Relaxed structures: amorphous SiO2/HfO2 with an oxide layer of 50% Gd and 50% Po

Each slab has the added oxide between SiO2 below and HfO2 above. Learned potentials melted, quenched and relaxed it. DFT then relaxed only its middle, for up to 12 steps.

A slab (Gd4Hf24O110Po4Si24), relaxed in r2SCAN:
166
Lattice="10.5 0 0 0 10.5 0 0 0 29" pbc="T T F"
O 0.204 5.249 5.129
O 2.096 7.242 5.263
O 9.776 2.42 5.384
O 7.091 1.838 5.53
O 10 7.893 5.485
O 7.37 8.236 5.468
O 4.869 7.239 5.598
O 8.949 10.359 5.593
Si 0.604 6.722 5.75
Si 8.625 1.405 6.016
Si 10.411 3.842 5.966
O 4.255 3.054 6.134
Si 3.409 7.758 6.107
Si 8.78 8.806 6.066
O 3.461 9.398 6.132
Si 6.324 7.329 6.32
Si 5.748 2.313 6.417
O 1.421 3.504 6.549
O 7.015 5.874 6.509
O 5.224 0.851 6.938
O 9.135 4.276 6.879
O 2.651 1.291 7.125
Si 2.862 2.906 7.056
Si 3.783 0.12 7.163
O 6.499 3.457 7.289
Si 7.624 4.631 7.333
O 0.657 6.54 7.367
O 3.221 7.095 7.585
O 8.755 1.414 7.659
O 8.639 8.682 7.715
O 6.136 8.044 7.784
Si 1.826 6.92 8.409
O 3.176 3.6 8.514
O 3.758 9.966 8.624
Si 7.291 8.768 8.674
O 7.843 4.937 8.897
O 7.026 10.352 8.922
Si 9.467 1.191 9.098
O 1.321 8.299 9.109
O 0.323 2.029 9.294
O 1.981 5.755 9.495
O 9.918 10.175 9.669
O 7.552 7.648 9.828
Si 4.128 0.417 9.926
O 5.437 1.49 9.896
Si 2.695 4.358 9.874
O 2.921 1.481 10.07
O 8.264 1.794 10.058
Si 7.564 6.022 10.13
Si 6.928 0.883 10.162
Si 0.499 9.065 10.275
O 4.05 4.659 10.728
O 1.745 3.635 10.976
Po 1.275 1.648 11.148
O 6.246 5.813 11.086
O 8.795 5.784 11.15
O 10.276 7.956 11.198
O 4.431 10.096 11.233
O 1.547 9.838 11.261
O 3.933 7.279 11.509
O 7.096 0.162 11.565
Si 4.684 5.89 11.563
Si 9.566 6.834 12.105
Gd 3.431 9.011 12.682
Po 4.606 2.289 12.834
O 2.791 1.478 12.858
O 0.102 5.896 12.944
Si 6.851 10.294 13.115
O 4.605 5.453 13.199
O 8.6 7.621 13.156
O 6.095 8.817 13.161
O 5.632 0.771 13.656
O 8.195 10.437 13.931
O 2.306 6.745 14.011
Po 6.835 7.174 14.211
O 0.762 0.411 14.275
Si 0.746 6.248 14.403
Si 3.767 6.16 14.454
O 4.229 3.008 14.589
Po 0.74 2.734 14.689
O 4.63 7.529 14.747
O 3.389 9.962 15.001
O 10.431 7.376 15.144
O 0.947 4.851 15.281
Gd 9.542 9.455 15.303
Si 1.936 0.103 15.405
O 9.605 2.507 15.703
O 7.146 8.428 15.727
O 3.68 5.3 15.79
O 1.972 1.709 16.021
O 6.473 5.304 16.03
O 6.579 2.341 16.122
Hf 5.147 3.727 16.26
O 1.208 9.5 16.298
Hf 4.649 8.899 16.387
Hf 8.208 2.171 17.115
O 8.649 0.156 17.165
O 3.33 7.897 17.355
Gd 2.117 5.533 17.534
O 3.572 3.379 17.632
O 5.563 10.153 17.605
O 5.756 7.331 17.808
O 3.21 0.282 17.867
O 0.895 3.664 17.974
O 8.599 4.187 17.977
Hf 7.039 5.587 17.98
O 5.968 3.881 18.127
O 0.874 7.38 18.073
Gd 7.358 8.96 18.129
O 0.737 0.417 18.222
Hf 2.07 1.986 18.297
Hf 1.903 9.162 18.287
O 8.479 6.935 18.359
O 8.745 1.99 19.133
O 3.524 5.588 19.266
Hf 9.995 3.734 19.411
Hf 4.653 0.256 19.456
Hf 4.599 3.652 19.524
Hf 4.596 7.312 19.501
Hf 10.022 7.415 19.524
Hf 9.82 0.371 19.558
O 3.434 8.994 19.691
O 8.839 9.164 19.667
O 3.356 2.013 19.798
O 5.829 1.946 19.948
O 0.295 5.536 19.94
O 6.08 5.69 19.922
O 0.678 2.123 20.009
O 0.763 9.078 20.005
O 5.958 9.079 19.975
O 4.758 0.31 21.609
O 10.009 0.311 21.608
O 4.758 3.81 21.611
O 10.009 3.809 21.606
O 4.759 7.309 21.607
O 10.008 7.315 21.607
O 2.037 0.314 21.802
O 7.287 0.307 21.808
O 2.037 3.813 21.804
O 7.285 3.806 21.804
O 2.036 7.315 21.8
O 7.286 7.311 21.806
Hf 0.923 2.063 22.091
Hf 6.171 2.057 22.094
Hf 0.922 5.564 22.088
Hf 6.172 5.559 22.093
Hf 0.92 9.064 22.089
Hf 6.172 9.059 22.094
Hf 3.506 0.311 23.194
Hf 8.76 0.309 23.196
Hf 3.508 3.812 23.196
Hf 8.759 3.808 23.191
Hf 3.506 7.312 23.191
Hf 8.759 7.312 23.194
O 2.361 2.063 23.62
O 4.803 2.059 23.568
O 7.612 2.06 23.621
O 10.054 2.063 23.564
O 2.362 5.564 23.615
O 4.805 5.563 23.567
O 7.614 5.558 23.616
O 10.055 5.564 23.561
O 2.356 9.063 23.619
O 4.797 9.059 23.561
O 7.607 9.06 23.627
O 10.05 9.064 23.563

A slab (Gd4Hf24O110Po4Si24), relaxed in r2SCAN:
166
Lattice="10.5 0 0 0 10.5 0 0 0 29" pbc="T T F"
O 7.592 0.254 5.136
O 5.003 0.852 5.126
O 8.409 8.034 5.141
O 2.281 0.068 5.412
O 10.147 10.115 5.362
O 7.334 5.437 5.513
O 4.732 4.597 5.576
O 6.743 2.852 5.682
Si 8.635 9.6 5.663
Si 6.46 1.243 5.796
O 2.041 4.934 5.85
Si 3.574 0.929 5.925
O 3.147 2.494 5.879
O 9.927 5.965 5.946
Si 8.407 6.592 5.972
Si 6.264 4.363 6.131
Si 3.355 4.049 6.264
Si 0.918 10.482 6.31
Si 0.693 5.272 6.717
O 0.814 1.424 7.033
O 8.428 9.501 7.273
O 3.861 0.274 7.4
O 6.341 0.931 7.389
O 0.218 3.897 7.382
O 7.872 6.981 7.464
O 0.94 9.397 7.514
O 5.873 8.886 7.58
O 6.105 4.55 7.763
O 3.555 4.084 7.89
O 1.153 6.205 7.945
Si 7.405 8.448 7.968
Si 5.293 10.36 8.041
Si 0.314 2.493 8.123
O 9.287 2.164 8.516
Si 4.897 4.13 8.804
Si 0.699 9.398 9.114
O 5.45 2.78 9.444
O 1.219 2.428 9.46
Si 1.204 6.649 9.456
O 10.134 10.484 9.546
O 5.11 0.178 9.617
O 0.218 7.916 9.588
O 7.493 8.388 9.579
O 2.749 7.016 9.81
Si 9.098 1.209 9.867
O 4.736 5.261 9.95
O 7.664 0.448 9.952
O 2.037 9.67 9.995
Si 5.016 1.598 10.468
O 0.749 5.489 10.496
O 3.445 1.94 10.643
Si 7.515 9.527 10.725
Si 3.839 6.306 10.767
Si 1.906 2.141 10.887
O 9.386 1.732 11.36
O 4.748 7.371 11.538
O 6.217 9.497 11.648
Si 2.041 9.806 11.624
O 1.487 0.87 11.829
Si 1.494 4.94 11.824
O 8.752 9.254 11.75
O 5.742 1.713 11.879
O 1.57 3.354 11.881
O 2.998 5.522 11.925
O 3.585 9.713 12.047
Si 4.908 8.831 12.249
O 0.955 9.064 12.528
Gd 10.009 0.331 13.004
O 0.604 5.388 13.076
Po 9.101 7.53 13.066
O 7.308 6.776 13.151
Po 6.771 2.48 13.709
O 5.164 8.602 13.821
O 8.98 9.076 14.328
O 9.91 3.419 14.438
Si 0.129 4.848 14.515
Po 5.352 6.553 14.456
O 8.421 1.387 14.575
O 5.642 1.251 14.736
O 3.327 6.993 14.923
O 9.641 6.017 15.05
O 0.293 1.103 15.28
O 3.148 10.031 15.309
O 6.608 3.59 15.404
Si 9.583 2.18 15.487
O 1.306 4.864 15.645
O 3.792 3.138 15.654
O 6.378 7.673 15.753
Gd 5.516 9.923 15.899
Hf 2.579 8.365 16.099
Gd 2.405 1.414 16.192
O 0.589 8.14 16.167
O 4.987 5.745 16.474
Gd 9.007 9.067 16.571
Hf 3.247 4.633 16.73
Hf 5.758 2.462 16.91
Hf 0.272 6.296 16.872
O 9.305 2.684 16.985
O 6.905 0.869 17.295
O 4.29 0.929 17.406
O 4.168 8.642 17.377
O 2.248 6.572 17.463
O 9.063 7.062 17.535
O 2 3.215 17.629
O 7.036 8.857 17.632
Hf 5.711 7.273 17.707
O 1.808 10.103 17.976
O 4.5 3.719 18.153
O 6.905 3.358 18.394
O 9.441 10.089 18.484
O 0.307 5.55 18.799
O 6.986 6.121 18.774
Hf 3.741 10.124 18.936
Hf 8.822 2.808 18.988
O 4.401 6.339 19.024
Hf 7.374 10.025 19.308
O 0.151 1.938 19.465
Hf 2.103 6.626 19.517
Hf 9.043 6.568 19.46
O 5.48 9.643 19.487
Hf 0.582 9.899 19.525
Hf 1.859 2.896 19.554
Po 5.682 4.704 19.56
O 0.343 7.931 19.575
O 2.924 1.253 19.986
O 8.038 1.327 20.029
O 8.631 4.603 20.016
O 2.841 8.485 19.987
O 2.658 4.731 20.073
O 8.189 8.31 20.103
O 1.57 3.038 21.674
O 6.819 3.041 21.685
O 1.568 6.542 21.678
O 6.815 6.544 21.691
O 1.566 10.033 21.674
O 6.813 10.037 21.687
O 4.099 3.037 21.875
O 9.346 3.039 21.879
O 4.098 6.537 21.872
O 9.344 6.539 21.879
O 4.095 10.035 21.88
O 9.342 10.034 21.883
Hf 2.986 1.286 22.157
Hf 8.234 1.287 22.169
Hf 2.984 4.787 22.157
Hf 8.232 4.788 22.171
Hf 2.981 8.285 22.16
Hf 8.228 8.287 22.173
Hf 0.324 3.035 23.262
Hf 5.569 3.036 23.268
Hf 0.319 6.536 23.265
Hf 5.563 6.536 23.272
Hf 0.322 10.033 23.264
Hf 5.567 10.035 23.272
O 1.617 1.283 23.628
O 6.864 1.288 23.64
O 1.617 4.782 23.631
O 6.863 4.784 23.646
O 1.617 8.289 23.638
O 4.422 1.288 23.691
O 9.677 1.287 23.691
O 4.42 4.789 23.688
O 9.676 4.789 23.693
O 4.42 8.283 23.691
O 6.863 8.291 23.651
O 9.675 8.284 23.695

A slab (Gd4Hf24O110Po4Si24), relaxed in r2SCAN:
166
Lattice="10.5 0 0 0 10.5 0 0 0 29" pbc="T T F"
O 1.678 7.81 5.025
O 2.26 10.498 5.258
O 1.025 2.388 5.467
O 1.518 5.007 5.523
O 9.948 6.637 5.49
O 4.038 8.484 5.677
O 7.526 5.428 5.796
Si 1.042 6.544 5.806
Si 2.509 8.99 5.783
Si 2.102 1.363 6.133
O 3.497 2.172 6.123
O 5.747 3.474 6.197
Si 0.705 3.779 6.242
O 9.637 4.157 6.216
O 5.216 6.1 6.157
O 5.687 0.768 6.283
Si 9.001 5.64 6.344
Si 6.244 4.941 6.643
Si 4.978 2.168 6.737
Si 4.938 7.596 6.685
O 6.199 8.6 6.957
O 2.074 9.091 7.335
O 1.365 6.654 7.405
Si 6.011 10.142 7.424
O 1.629 1.094 7.681
O 0.963 3.523 7.844
O 8.922 6.267 7.836
O 7.383 0.137 8.092
O 9.574 1.588 8.141
O 4.189 7.248 8.053
O 6.573 4.87 8.25
Si 1.471 7.997 8.331
O 4.911 2.234 8.38
O 4.709 10.22 8.45
Si 0.591 2.062 8.485
O 10.448 8.305 8.758
Si 8.236 1.189 8.96
Si 6.026 3.406 9.03
O 7.357 2.534 9.142
Si 9.468 7.022 9.141
Si 3.837 7.372 9.615
O 2.293 7.853 9.691
O 10.192 5.845 10.048
O 0.76 1.964 10.108
O 8.231 7.558 10.052
Si 4.735 10.126 10.12
O 3.818 5.904 10.266
O 4.751 8.484 10.324
O 8.831 0.84 10.449
O 5.455 3.905 10.446
O 3.476 0.433 10.643
O 6.064 0.127 10.999
O 9.256 3.367 10.984
Si 9.896 1.872 11.137
Si 4.344 4.753 11.271
Si 9.75 4.885 11.299
Si 8.127 7.245 11.639
O 3.236 3.815 11.947
O 8.398 5.628 11.908
Gd 2.377 1.663 11.956
O 6.686 7.647 12.209
O 0.486 4.675 12.295
O 9.367 7.985 12.371
Si 6.464 0.611 12.533
O 0.108 1.451 12.498
O 5.006 5.652 12.481
O 6.179 2.24 12.638
O 4.094 8.195 12.881
Si 5.364 7.167 12.999
O 2.628 0.005 13.334
O 7.826 0.311 13.299
Po 1.866 5.701 13.493
O 5.284 10.445 13.546
Si 3.865 9.606 13.723
Po 6.981 3.747 13.796
Si 9.747 7.876 13.95
O 8.824 3.076 14.106
O 0.025 6.42 14.219
O 0.207 9.106 14.357
O 5.674 7.04 14.563
Gd 9.631 0.839 14.703
O 8.374 7.945 14.771
O 1.721 4.243 14.87
O 2.526 7.029 15.078
O 3.79 9.256 15.339
O 6.354 2.901 15.493
Gd 9.908 4.274 15.698
O 4.56 4.999 15.741
Gd 5.944 0.391 15.821
O 7.739 5.252 15.802
Hf 1.511 8.774 15.943
O 8.01 0.776 16.216
Po 4.423 7.175 16.184
O 3.969 1.905 16.25
O 10.434 2.314 16.341
O 1.265 0.105 16.405
Hf 3.137 3.723 16.392
O 6.303 8.656 16.524
Po 7.933 7.401 16.722
O 0.018 7.705 16.815
Hf 6.338 4.291 17.046
O 2.485 5.274 17.671
O 9.912 5.252 17.742
O 2.443 8.02 17.654
O 6.158 6.239 17.767
O 9.648 10.404 17.939
O 6.087 1.024 17.997
Hf 0.85 1.207 18.03
O 4.613 3.748 17.957
O 2.247 2.751 18.111
Hf 8.143 1.328 18.196
O 7.722 3.409 18.167
Hf 0.97 6.501 18.209
Hf 4.25 1.659 18.335
O 2.995 0.148 18.551
O 9.876 2.383 18.982
O 7.862 8.092 19.08
Hf 9.361 4.282 19.437
Hf 3.097 4.201 19.536
O 4.5 8.289 19.545
Hf 2.584 8.998 19.495
Hf 6.076 7.1 19.645
O 0.732 7.96 19.593
Hf 9.498 9.282 19.553
O 0.847 0.047 19.881
O 8.104 0.275 19.934
O 0.897 5.159 19.875
O 7.859 5.536 19.999
O 4.444 5.626 19.994
O 4.057 2.533 20.055
O 2.63 4.185 21.601
O 6.132 4.186 21.602
O 9.633 4.187 21.604
O 2.632 9.436 21.59
O 6.129 9.438 21.591
O 9.632 9.441 21.589
O 2.631 1.462 21.785
O 6.131 1.462 21.788
O 9.631 1.466 21.786
O 2.632 6.709 21.796
O 6.133 6.71 21.794
O 9.632 6.712 21.784
Hf 0.881 0.347 22.072
Hf 4.38 0.346 22.07
Hf 7.881 0.349 22.071
Hf 0.881 5.595 22.085
Hf 4.382 5.596 22.086
Hf 7.882 5.595 22.086
Hf 2.631 2.928 23.18
Hf 6.131 2.928 23.183
Hf 9.632 2.928 23.184
Hf 2.632 8.184 23.177
Hf 6.133 8.184 23.177
Hf 9.632 8.183 23.171
O 0.88 9.474 23.543
O 4.38 9.475 23.544
O 7.878 9.474 23.54
O 0.881 1.778 23.603
O 4.38 1.779 23.601
O 7.881 1.779 23.605
O 0.883 4.221 23.557
O 4.38 4.221 23.555
O 7.88 4.221 23.559
O 0.877 7.034 23.606
O 4.382 7.034 23.609
O 7.885 7.035 23.606

A slab (Gd4Hf24O110Po4Si24), relaxed in r2SCAN:
166
Lattice="10.5 0 0 0 10.5 0 0 0 30" pbc="T T F"
O 5.72 2.302 5.444
O 0.426 2.668 5.379
O 3.056 2.138 5.502
O 8.345 2.953 5.532
O 6.562 4.777 6.01
Si 6.883 3.196 6.14
Si 9.728 3.36 6.24
Si 4.426 1.811 6.293
Si 1.737 2.535 6.335
O 4.343 6.039 6.334
O 10.031 4.957 6.365
O 3.531 8.483 6.413
O 1.696 6.511 6.513
O 4.562 0.267 6.669
Si 3.181 6.99 6.915
O 1.871 3.975 7.104
Si 5.746 5.693 7.059
Si 0.891 5.282 7.205
O 1.403 1.349 7.411
O 6.633 6.939 7.547
Si 4.098 9.515 7.535
O 4.299 2.592 7.716
O 6.863 2.815 7.734
O 9.836 2.84 7.794
O 9.449 0.381 8.269
Si 0.095 1.511 8.367
O 5.412 4.876 8.42
O 5.341 8.984 8.425
Si 5.512 3.273 8.534
O 3.284 7.019 8.549
O 7.892 8.933 8.597
O 0.522 5.616 8.743
O 2.936 9.624 8.687
Si 6.588 8.017 8.751
Si 8.687 10.039 9.46
Si 3.059 8.26 9.6
O 0.448 1.798 9.894
O 5.474 2.748 10.019
O 6.554 7.18 10.119
Si 1.128 5.994 10.199
O 1.534 7.769 10.241
O 9.86 9.279 10.298
O 7.69 0.282 10.52
O 2.435 5.122 10.563
O 4.024 8.297 10.84
O 1.726 10.355 10.983
Si 0.699 9.095 11.145
Si 1.147 1.396 11.297
O 6.548 4.745 11.358
O 0.046 5.955 11.351
Si 5.729 3.332 11.503
Si 6.73 6.356 11.515
O 2.106 2.669 11.611
Si 2.75 4.156 11.907
Si 6.993 0.406 12.045
O 4.315 3.807 12.107
O 8.21 6.623 12.082
O 5.714 9.843 12.105
O 6.432 2.018 12.214
Si 4.786 8.504 12.297
O 0.151 1.192 12.528
Si 9.452 5.697 12.546
O 5.701 7.125 12.519
O 0.511 8.651 12.638
O 9.101 4.17 12.794
O 2.144 4.957 13.146
O 8.029 0.098 13.21
O 3.702 8.347 13.447
O 10.063 6.352 13.957
Gd 1.854 7.28 14.061
Po 0.704 2.973 14.195
Gd 10.044 10.262 14.152
O 2.189 1.595 14.385
O 6.31 4.632 14.431
Po 7.71 3.251 14.527
O 9.873 1.764 15.198
Gd 5.336 6.46 15.411
O 1.007 8.914 15.356
O 9.217 4.435 15.504
Si 9.372 6.074 15.463
O 8.007 6.873 15.644
O 3.007 6.473 15.787
O 1.466 3.642 15.924
Hf 3.039 1.879 16.174
O 5.032 1.49 16.449
O 5.847 8.543 16.413
O 7.445 2.845 16.5
O 3.29 10.238 16.479
O 0.111 6.346 16.564
O 3.927 3.745 16.693
Hf 2.435 5.011 17.198
Po 2.204 8.691 17.197
O 6.077 5.855 17.327
O 1.789 1.641 17.627
Hf 7.167 7.555 17.603
Hf 5.187 10.273 17.644
Hf 5.779 3.166 17.668
O 9.107 8.095 17.721
Gd 9.422 3.324 17.751
Si 9.91 6.752 18.088
O 8.91 5.483 18.276
O 0.955 4.406 18.521
O 3.305 6.117 18.519
O 3.968 8.841 18.471
O 6.77 9.374 18.652
O 5.853 1.519 18.787
O 1.062 9.601 18.758
O 7.406 3.612 18.949
O 4.427 3.784 19.238
O 0.388 7.01 19.315
O 3.687 0.588 19.386
Hf 1.497 1.025 19.437
O 10.383 2.23 19.611
O 7.566 7.062 19.717
Hf 7.637 5.105 20.171
Hf 3.976 6.012 20.348
Po 4.513 2.204 20.48
Hf 0.775 3.912 20.483
O 5.223 7.632 20.513
Hf 7.286 8.854 20.531
Hf 3.944 9.161 20.51
O 2.345 2.451 20.587
Hf 0.704 8.53 20.573
O 2.578 7.651 20.697
O 9.267 9.391 20.839
O 9.431 4.808 21
O 5.797 5.073 21.038
O 2.022 10.126 21.049
O 2.322 5.03 21.09
O 5.739 10.138 21.085
O 0.522 3.579 22.683
O 4.024 3.579 22.68
O 7.532 3.577 22.683
O 0.521 8.83 22.672
O 4.023 8.831 22.673
O 7.527 8.826 22.675
O 0.521 0.857 22.867
O 4.026 0.857 22.869
O 7.525 0.854 22.864
O 0.52 6.104 22.875
O 4.021 6.103 22.876
O 7.524 6.103 22.875
Hf 2.269 4.989 23.166
Hf 5.772 4.991 23.167
Hf 9.272 4.986 23.17
Hf 2.271 10.243 23.153
Hf 5.773 10.24 23.157
Hf 9.273 10.236 23.153
Hf 0.521 2.322 24.262
Hf 4.024 2.326 24.262
Hf 7.525 2.319 24.262
Hf 0.52 7.578 24.259
Hf 4.02 7.579 24.259
Hf 7.523 7.576 24.262
O 2.274 3.616 24.637
O 5.771 3.617 24.637
O 9.273 3.614 24.645
O 2.269 8.87 24.625
O 5.768 8.871 24.631
O 9.272 8.869 24.631
O 2.272 1.175 24.681
O 5.777 1.175 24.685
O 9.271 1.17 24.683
O 2.269 6.429 24.689
O 5.772 6.431 24.689
O 9.27 6.427 24.692

A slab (Gd4Hf24O110Po4Si24), relaxed in r2SCAN:
166
Lattice="10.5 0 0 0 10.5 0 0 0 29" pbc="T T F"
O 8.34 2.939 5.098
O 9.342 5.638 5.337
O 2.795 9.296 5.528
O 4.373 0.968 5.686
O 0.444 3.66 5.696
O 0.24 7.899 5.661
Si 9.357 4.074 5.784
O 2.63 5.498 5.802
O 7.881 7.636 6.058
O 5.598 9.187 6.108
O 5.832 3.13 6.226
Si 9.432 7.019 6.205
Si 4.148 9.952 6.233
O 2.979 3.093 6.303
Si 1.805 4.212 6.428
O 5.072 6.774 6.395
Si 1.552 8.604 6.401
Si 4.413 2.364 6.534
Si 7.42 2.819 6.506
Si 6.339 7.835 6.672
Si 3.541 6.37 6.85
O 8.438 3.956 7.182
O 2.469 7.542 7.265
O 0.802 9.751 7.264
O 7.462 1.465 7.439
O 9.897 6.681 7.745
O 3.784 10.035 7.826
O 1.189 4.68 7.884
O 4.423 2.023 8.122
O 3.766 5.393 8.125
O 6.7 7.83 8.25
Si 0.62 0.262 8.503
O 9.77 1.144 8.49
O 1.883 1.278 8.504
Si 3.447 0.871 8.687
Si 0.252 5.694 8.745
Si 8.202 1.289 8.894
O 7.799 10.237 9.298
Si 7.129 8.769 9.521
Si 3.054 6.036 9.58
O 1.451 6.391 9.572
O 9.774 4.897 9.748
O 8.169 2.513 9.941
O 0.502 9.922 9.893
O 3.611 7.5 10.054
O 5.7 9.099 10.183
O 3.626 0.602 10.273
O 8.005 7.727 10.464
Po 10.129 3.08 10.573
O 3.344 4.927 10.68
Si 4.853 7.958 10.956
O 5.741 6.59 11.071
Si 0.258 10.202 11.476
Si 7.292 6.726 11.571
O 9.442 0.715 11.656
O 2.937 2.695 11.682
O 5.46 3.68 11.702
Si 3.091 1.077 11.754
O 7.731 5.17 11.768
Si 3.884 4.011 11.903
O 1.552 0.536 11.974
O 10.49 8.862 12.304
O 10.261 3.703 12.395
Si 6.849 3.944 12.514
O 4.827 8.557 12.471
O 7.039 10.291 12.476
O 7.638 2.489 12.552
Si 8.161 0.942 12.743
O 4.059 0.606 12.927
O 1.746 6.835 12.868
O 7.197 7.643 12.947
Si 6.266 9.032 13.204
O 3.546 4.649 13.349
Si 0.588 7.791 13.406
Gd 1.166 4.929 13.739
O 9.956 6.718 13.932
O 6.578 4.487 13.998
O 8.767 0.811 14.209
Po 5.14 6.231 14.587
O 0.989 8.692 14.703
O 2.674 2.072 14.828
O 5.963 9.23 14.75
Po 3.73 0.348 15.058
Po 8.664 2.952 15.549
O 9.833 4.622 15.592
O 2.091 4.78 15.712
O 3.694 7.535 15.684
Gd 10.021 10.171 15.685
O 6.82 6.488 15.817
Hf 8.982 6.684 15.792
O 4.995 1.736 15.949
O 4.838 4.919 16.02
O 8.612 8.55 15.973
Hf 3.568 3.343 16.09
O 10.225 1.867 16.179
O 2.006 10.226 16.431
Hf 2.081 8.18 16.551
O 0.469 6.841 16.767
Gd 6.477 8.719 17.042
O 7.593 3.272 17.264
Hf 0.975 4.895 17.381
O 7.504 0.203 17.466
O 2.18 3.022 17.512
O 8.398 6.146 17.643
Hf 6.328 5.146 17.751
O 4.881 10.297 17.757
O 5.013 3.394 17.858
O 10.149 10.341 17.917
Hf 6.05 1.51 18.048
O 5.352 6.831 18.065
Hf 0.664 1.567 18.168
O 10.258 3.452 18.161
O 2.712 8.417 18.448
O 2.377 5.519 18.614
O 7.58 8.549 19.039
O 2.232 1.079 19.244
Hf 8.664 10.277 19.279
Gd 3.419 3.324 19.411
Hf 3.825 6.829 19.404
Hf 3.652 10.177 19.351
O 7.522 1.69 19.465
Hf 8.688 3.424 19.478
O 7.297 4.865 19.459
Hf 8.785 6.923 19.518
O 4.821 1.428 19.778
O 10.03 1.573 19.868
O 9.907 5.2 19.937
O 9.93 8.503 19.925
O 4.667 5.1 19.969
O 4.7 8.572 20.028
O 3.543 3.318 21.56
O 8.794 3.318 21.55
O 3.544 6.817 21.562
O 8.795 6.817 21.55
O 3.543 10.32 21.561
O 8.794 10.319 21.551
O 0.822 6.815 21.749
O 0.821 3.315 21.751
O 6.069 3.313 21.756
O 6.069 6.813 21.754
O 0.821 10.313 21.752
O 6.069 10.314 21.756
Hf 4.956 1.564 22.048
Hf 10.208 1.564 22.036
Hf 4.956 5.063 22.047
Hf 10.208 5.064 22.035
Hf 4.957 8.563 22.046
Hf 10.209 8.563 22.035
Hf 2.291 3.313 23.143
Hf 7.545 3.313 23.137
Hf 2.29 6.813 23.143
Hf 7.545 6.812 23.137
Hf 2.291 10.313 23.144
Hf 7.545 10.312 23.138
O 3.585 1.567 23.52
O 8.838 1.566 23.508
O 3.585 5.064 23.519
O 8.838 5.066 23.506
O 3.586 8.566 23.517
O 8.837 8.565 23.505
O 1.144 1.564 23.564
O 6.398 1.563 23.569
O 1.144 5.065 23.565
O 6.398 5.063 23.568
O 1.143 8.562 23.565
O 6.397 8.562 23.569
